Relaxed structures: Cmcm SrSn(010) on P63mc AlN(10-10)

2 cells of SrSn(010) on 3 of AlN(10-10), with [100] along [0001]; the film is strained by +3.4% and −1.9% in the plane and −0.3% along its normal. The learned potential PET-MAD placed the film on the substrate, for up to three pairs of terminations. DFT then relaxed up to 6 Å on each side of the interface, with the rest of the substrate held and the rest of the film rigid, and the same atoms of each slab alone.

The interface (42 Al, 42 N, 8 Sn and 8 Sr atoms), relaxed in r2SCAN+rVV10:
100
Lattice="0 4.9718 0 -9.3047 0 0 0 0 43.2" pbc="T T F"
N -6.205 3.088 7.446
N -3.103 3.088 7.446
N -0.002 3.088 7.446
Al -6.206 4.838 7.642
Al -3.104 4.838 7.642
Al -0.003 4.838 7.642
Al -7.755 2.504 8.212
Al -4.653 2.504 8.212
Al -1.552 2.504 8.212
N -7.756 0.605 8.275
N -4.655 0.605 8.275
N -1.553 0.605 8.275
N -7.755 3.065 10.086
N -4.654 3.065 10.086
N -1.552 3.065 10.086
Al -7.755 4.949 10.122
Al -4.654 4.949 10.122
Al -1.552 4.949 10.122
N -6.205 0.586 10.972
N -3.103 0.586 10.972
N -0.002 0.586 10.972
Al -6.204 2.49 10.968
Al -3.103 2.49 10.968
Al -0.001 2.49 10.968
N -6.203 3.066 12.766
N -3.102 3.066 12.766
N 0 3.066 12.766
Al -6.203 4.963 12.766
Al -3.102 4.963 12.766
Al 0 4.963 12.766
N -7.754 0.58 13.662
N -4.652 0.58 13.662
N -1.551 0.58 13.662
Al -7.754 2.478 13.662
Al -4.652 2.478 13.662
Al -1.551 2.478 13.662
N -7.754 3.066 15.453
N -4.652 3.066 15.453
N -1.551 3.066 15.453
Al -7.754 4.963 15.453
Al -4.652 4.963 15.453
Al -1.551 4.963 15.453
N -6.203 0.58 16.348
N -3.102 0.58 16.348
N 0 0.58 16.348
Al -6.203 2.478 16.348
Al -3.102 2.478 16.348
Al 0 2.478 16.348
N -6.203 3.066 18.139
N -3.102 3.066 18.139
N 0 3.066 18.139
Al -6.203 4.963 18.139
Al -3.102 4.963 18.139
Al 0 4.963 18.139
N -7.754 0.58 19.034
N -4.652 0.58 19.034
N -1.551 0.58 19.034
Al -7.754 2.478 19.034
Al -4.652 2.478 19.034
Al -1.551 2.478 19.034
N -7.762 3.068 20.833
N -4.652 3.064 20.832
N -1.544 3.068 20.834
Al -7.749 4.968 20.823
Al -4.652 4.968 20.837
Al -1.556 4.967 20.822
N -6.206 0.578 21.724
N -3.097 0.578 21.724
N -0.001 0.581 21.688
Al -6.212 2.468 21.7
Al -3.092 2.469 21.703
Al 0 2.47 21.733
Al -0.002 0.012 23.479
N -6.211 3.083 23.51
N -3.094 3.082 23.517
Al -6.235 0.012 23.56
Al -3.067 0.012 23.557
N -0.001 3.08 23.575
Al -4.656 2.407 24.225
N -7.793 0.587 24.376
N -4.651 0.599 24.364
N -1.512 0.585 24.383
Al -7.728 2.412 24.372
Al -1.575 2.411 24.381
Sr -9.268 0.234 26.533
Sr -4.586 0.229 26.768
Sn -6.954 2.738 27.344
Sn -2.244 2.737 27.371
Sn -9.247 2.727 29.261
Sn -4.602 2.728 29.27
Sr -6.944 0.246 29.933
Sr -2.253 0.245 29.941
Sr -9.251 2.728 32.704
Sr -4.599 2.728 32.704
Sn -6.923 0.243 33.403
Sn -2.271 0.243 33.403
Sn -9.251 0.24 35.336
Sn -4.599 0.24 35.336
Sr -6.923 2.729 35.855
Sr -2.271 2.729 35.855

The strained slab of Cmcm SrSn(010) alone (8 Sn and 8 Sr atoms), relaxed in r2SCAN+rVV10:
16
Lattice="0 4.9718 0 -9.3047 0 0 0 0 22.4" pbc="T T F"
Sr -9.253 0.212 6.626
Sr -4.6 0.212 6.626
Sn -6.927 2.697 7.182
Sn -2.274 2.697 7.182
Sn -9.253 2.697 9.12
Sn -4.601 2.697 9.12
Sr -6.927 0.211 9.823
Sr -2.275 0.211 9.823
Sr -9.254 2.697 12.565
Sr -4.601 2.697 12.565
Sn -6.926 0.212 13.264
Sn -2.273 0.212 13.264
Sn -9.254 0.209 15.196
Sn -4.601 0.209 15.196
Sr -6.925 2.698 15.716
Sr -2.273 2.698 15.716
